Relaxed surfaces of Sr2Pt7Al12 (P-6)

Miller indices refer to the conventional cell with roughly a = 10.1 Å, c = 4.2 Å. A slab's termination, or an adsorbate's site, needn't be the most stable one. Unless it was free, the lattice is the bulk crystal's, which may come from another functional.

A (11-20) slab (24 Al, 14 Pt and 4 Sr atoms), relaxed in r2SCAN with the first 14 atoms held:
42
Lattice="4.1831 0 0 0 17.3338 0 0 0 25.4077" pbc="T T F"
Al 2.092 5.046 11.028
Al 2.092 2.261 11.205
Al 2.092 14.905 11.496
Pt 0 8.881 12.05
Sr 0 0 12.704
Pt 0 5.778 12.704
Sr 2.092 11.556 12.704
Al 0 3.286 12.861
Al 2.092 7.596 12.908
Al 0 13.972 13.229
Pt 2.092 2.184 13.85
Pt 2.092 15.249 14.022
Al 2.092 4.692 14.176
Al 0 9.893 14.534
Sr 0 8.501 7.541
Al 0 11.853 7.848
Pt 0 14.326 7.952
Al 2.092 15.681 7.959
Al 0 5.209 8.474
Pt 2.092 10.681 8.756
Pt 2.092 6.573 8.997
Al 2.092 13.129 9.252
Al 0 1.317 9.592
Al 0 15.863 9.814
Pt 2.092 17.255 10.043
Al 0 10.762 10.32
Pt 0 3.63 10.43
Al 2.092 8.791 10.384
Al 0 6.922 10.501
Pt 0 13.412 10.806
Al 0 7.208 14.86
Al 0 2.238 15.287
Pt 2.092 8.543 15.272
Pt 0 12.315 15.317
Al 2.092 0.105 15.467
Al 0 15.393 15.608
Pt 0 4.861 15.749
Al 2.092 13.518 15.731
Al 2.092 10.924 15.971
Al 2.092 6.28 16.379
Pt 0 0.321 16.76
Sr 2.092 2.983 17.541

A (11-20) slab (24 Al, 14 Pt and 4 Sr atoms), relaxed in r2SCAN with the first 23 atoms held:
42
Lattice="4.1831 0 0 0 17.3338 0 0 0 25.4077" pbc="T T F"
Sr 0 8.501 6.291
Al 0 11.853 6.598
Pt 0 14.326 6.702
Al 2.092 15.681 6.709
Al 0 5.209 7.224
Pt 2.092 10.681 7.506
Pt 2.092 6.573 7.747
Al 2.092 13.129 8.002
Al 0 1.317 8.342
Al 0 15.863 8.564
Pt 2.092 17.255 8.793
Al 2.092 8.791 9.134
Al 0 10.762 9.07
Pt 0 3.63 9.18
Al 0 6.922 9.251
Pt 0 13.412 9.556
Al 2.092 5.046 9.778
Al 2.092 2.261 9.955
Al 2.092 14.905 10.246
Pt 0 8.881 10.8
Sr 0 0 11.454
Pt 0 5.778 11.454
Sr 2.092 11.556 11.454
Al 0 3.291 11.626
Al 2.092 7.671 11.738
Al 0 13.976 12.035
Pt 2.092 2.18 12.583
Al 2.092 4.72 12.82
Pt 2.092 15.318 12.797
Al 0 9.814 13.336
Al 0 7.156 13.654
Al 0 2.204 14.029
Pt 2.092 8.492 14.109
Pt 0 12.272 14.061
Al 2.092 0.127 14.243
Al 2.092 13.503 14.417
Al 0 15.415 14.379
Pt 0 4.796 14.463
Al 2.092 10.905 14.74
Al 2.092 6.184 15.132
Pt 0 0.327 15.544
Sr 2.092 2.949 16.295

A (11-20) slab (24 Al, 14 Pt and 4 Sr atoms), relaxed in r2SCAN with the first 22 atoms held:
42
Lattice="4.1831 0 0 0 17.3338 0 0 0 25.4077" pbc="T T F"
Sr 2.092 2.983 6.617
Pt 0 0.321 7.398
Al 2.092 6.28 7.779
Al 2.092 10.924 8.187
Pt 0 4.861 8.408
Al 2.092 13.518 8.427
Al 0 15.393 8.55
Al 2.092 0.105 8.691
Pt 0 12.315 8.84
Al 0 2.238 8.871
Pt 2.092 8.543 8.885
Al 0 7.208 9.298
Al 0 9.893 9.624
Al 2.092 4.692 9.982
Pt 2.092 15.249 10.136
Pt 2.092 2.184 10.307
Al 0 13.972 10.929
Al 2.092 7.596 11.25
Al 0 3.286 11.297
Sr 0 0 11.454
Pt 0 5.778 11.454
Sr 2.092 11.556 11.454
Pt 0 8.9 12.158
Al 2.092 14.91 12.692
Al 2.092 2.208 13.023
Al 2.092 5.04 13.098
Pt 0 13.408 13.355
Pt 0 3.6 13.734
Al 0 6.913 13.66
Al 2.092 8.787 13.793
Al 0 10.776 13.865
Pt 2.092 17.229 14.145
Al 0 15.84 14.366
Al 0 1.288 14.599
Al 2.092 13.104 14.916
Pt 2.092 6.549 15.155
Pt 2.092 10.665 15.437
Al 0 5.187 15.679
Pt 0 14.297 16.226
Al 2.092 15.65 16.223
Al 0 11.829 16.354
Sr 0 8.472 16.628

A (11-20) slab with C added as an adsorbate (48 Al, 1 C, 28 Pt and 8 Sr atoms), relaxed in r2SCAN with the first 46 atoms held:
85
Lattice="8.3662 0 0 0 17.3338 0 0 0 25.4077" pbc="T T F"
Sr 0 8.501 6.291
Sr 4.183 8.501 6.291
Al 0 11.853 6.598
Al 4.183 11.853 6.598
Pt 0 14.326 6.702
Pt 4.183 14.326 6.702
Al 2.092 15.681 6.709
Al 6.275 15.681 6.709
Al 0 5.209 7.224
Al 4.183 5.209 7.224
Pt 2.092 10.681 7.506
Pt 6.275 10.681 7.506
Pt 2.092 6.573 7.747
Pt 6.275 6.573 7.747
Al 2.092 13.129 8.002
Al 6.275 13.129 8.002
Al 0 1.317 8.342
Al 4.183 1.317 8.342
Al 0 15.863 8.564
Al 4.183 15.863 8.564
Pt 2.092 17.255 8.793
Pt 6.275 17.255 8.793
Al 2.092 8.791 9.134
Al 6.275 8.791 9.134
Al 0 10.762 9.07
Al 4.183 10.762 9.07
Pt 0 3.63 9.18
Pt 4.183 3.63 9.18
Al 0 6.922 9.251
Al 4.183 6.922 9.251
Pt 0 13.412 9.556
Pt 4.183 13.412 9.556
Al 2.092 5.046 9.778
Al 6.275 5.046 9.778
Al 2.092 2.261 9.955
Al 6.275 2.261 9.955
Al 2.092 14.905 10.246
Al 6.275 14.905 10.246
Pt 0 8.881 10.8
Pt 4.183 8.881 10.8
Sr 0 0 11.454
Sr 4.183 0 11.454
Pt 0 5.778 11.454
Pt 4.183 5.778 11.454
Sr 2.092 11.556 11.454
Sr 6.275 11.556 11.454
Al 0.002 3.272 11.618
Al 4.181 3.272 11.618
Al 2.092 7.684 11.742
Al 6.275 7.684 11.741
Al 4.198 14.002 12.064
Al 8.351 14.002 12.064
Pt 2.092 2.138 12.608
Pt 6.275 2.168 12.597
Pt 2.092 15.28 12.659
Pt 6.275 15.363 12.844
Al 2.092 4.669 12.879
Al 6.275 4.686 12.863
Al 4.187 9.843 13.345
Al 8.363 9.843 13.345
Al 0.002 7.177 13.642
Al 4.181 7.177 13.642
Al 0.007 2.24 14.054
Al 4.176 2.24 14.054
Pt 2.092 8.542 14.098
Pt 6.275 8.513 14.106
Pt 0.01 12.314 14.058
Pt 4.173 12.314 14.058
Al 6.275 0.154 14.268
Al 6.275 13.532 14.435
Al 2.092 0.175 14.453
Pt 0.004 4.831 14.479
Pt 4.18 4.831 14.479
Al 0.078 15.452 14.526
Al 4.105 15.452 14.526
Al 2.092 13.565 14.615
Al 2.092 10.948 14.749
Al 6.275 10.937 14.73
C 2.092 15.525 14.938
Al 2.092 6.237 15.129
Al 6.275 6.208 15.137
Pt 4.266 0.458 15.659
Pt 8.284 0.458 15.659
Sr 6.275 2.977 16.313
Sr 2.092 3.062 16.342

A (11-20) slab with C added as an adsorbate (48 Al, 1 C, 28 Pt and 8 Sr atoms), relaxed in r2SCAN with the first 46 atoms held:
85
Lattice="8.3662 0 0 0 17.3338 0 0 0 25.4077" pbc="T T F"
Sr 0 8.501 6.291
Sr 4.183 8.501 6.291
Al 0 11.853 6.598
Al 4.183 11.853 6.598
Pt 0 14.326 6.702
Pt 4.183 14.326 6.702
Al 2.092 15.681 6.709
Al 6.275 15.681 6.709
Al 0 5.209 7.224
Al 4.183 5.209 7.224
Pt 2.092 10.681 7.506
Pt 6.275 10.681 7.506
Pt 2.092 6.573 7.747
Pt 6.275 6.573 7.747
Al 2.092 13.129 8.002
Al 6.275 13.129 8.002
Al 0 1.317 8.342
Al 4.183 1.317 8.342
Al 0 15.863 8.564
Al 4.183 15.863 8.564
Pt 2.092 17.255 8.793
Pt 6.275 17.255 8.793
Al 2.092 8.791 9.134
Al 6.275 8.791 9.134
Al 0 10.762 9.07
Al 4.183 10.762 9.07
Pt 0 3.63 9.18
Pt 4.183 3.63 9.18
Al 0 6.922 9.251
Al 4.183 6.922 9.251
Pt 0 13.412 9.556
Pt 4.183 13.412 9.556
Al 2.092 5.046 9.778
Al 6.275 5.046 9.778
Al 2.092 2.261 9.955
Al 6.275 2.261 9.955
Al 2.092 14.905 10.246
Al 6.275 14.905 10.246
Pt 0 8.881 10.8
Pt 4.183 8.881 10.8
Sr 0 0 11.454
Sr 4.183 0 11.454
Pt 0 5.778 11.454
Pt 4.183 5.778 11.454
Sr 2.092 11.556 11.454
Sr 6.275 11.556 11.454
Al 4.183 3.267 11.588
Al 0 3.306 11.665
Al 2.136 7.664 11.767
Al 6.23 7.664 11.767
Al 0 13.968 12.049
Al 4.183 13.964 12.059
Pt 2.114 2.213 12.63
Pt 6.252 2.213 12.63
Pt 2.097 15.302 12.814
Pt 6.27 15.302 12.814
Al 2.354 4.733 13.072
Al 6.012 4.733 13.072
Al 4.183 9.688 13.321
Al 0 9.761 13.33
Al 0 7.09 13.534
Al 4.183 7.029 13.857
Al 0 1.999 13.995
Pt 0 4.524 13.992
Pt 4.183 12.169 14.033
Pt 0 12.19 14.064
Al 4.183 2.417 14.161
Pt 2.056 8.373 14.184
Pt 6.311 8.373 14.184
Al 2.096 0.129 14.252
Al 6.27 0.129 14.252
Al 2.108 13.442 14.389
Al 6.258 13.442 14.389
Al 0 15.339 14.396
Al 4.183 15.484 14.36
Al 2.109 10.83 14.739
Al 6.257 10.83 14.739
Pt 4.183 4.882 14.983
Pt 4.183 0.404 15.509
Al 1.668 6.133 15.464
Al 6.698 6.133 15.464
Pt 0 0.224 15.583
C 0 5.132 16.144
Sr 1.884 3.09 16.415
Sr 6.482 3.09 16.415
